Relaxed crystal structures

CdSiP2 (I-42d), no spin, relaxed in r2SCAN:
{"group": "I-42d", "cell": {"a": 5.695, "c": 10.48}, "sites": [["Cd", "4a", 0, 0, 0], ["Si", "4b", 0, 0, 0.5], ["P", "8d", 0.2962, 0.25, 0.125]]}

CaSiP2 (I-42d), relaxed in LAK:
{"group": "I-42d", "cell": {"a": 6.548, "c": 8.315}, "sites": [["Ca", "4a", 0, 0, 0], ["Si", "4b", 0, 0, 0.5], ["P", "8d", 0.3283, 0.25, 0.125]]}

InAlP2 (P3m1), relaxed in LAK:
{"group": "P3m1", "cell": {"a": 4.044, "c": 6.674}, "sites": [["Al", "1b", "1/3", "2/3", 0], ["In", "1c", "2/3", "1/3", 0.502], ["P", "1b", "1/3", "2/3", 0.3554], ["P", "1c", "2/3", "1/3", 0.8907]]}

InGaP2 (P-4m2), relaxed in r2SCAN:
{"group": "P-4m2", "cell": {"a": 4.003, "c": 11.433}, "sites": [["Ga", "2g", 0, 0.5, 0.1154], ["In", "2g", 0, 0.5, 0.6347], ["P", "1a", 0, 0, 0], ["P", "2f", 0.5, 0.5, 0.2295], ["P", "1d", 0, 0, 0.5]]}
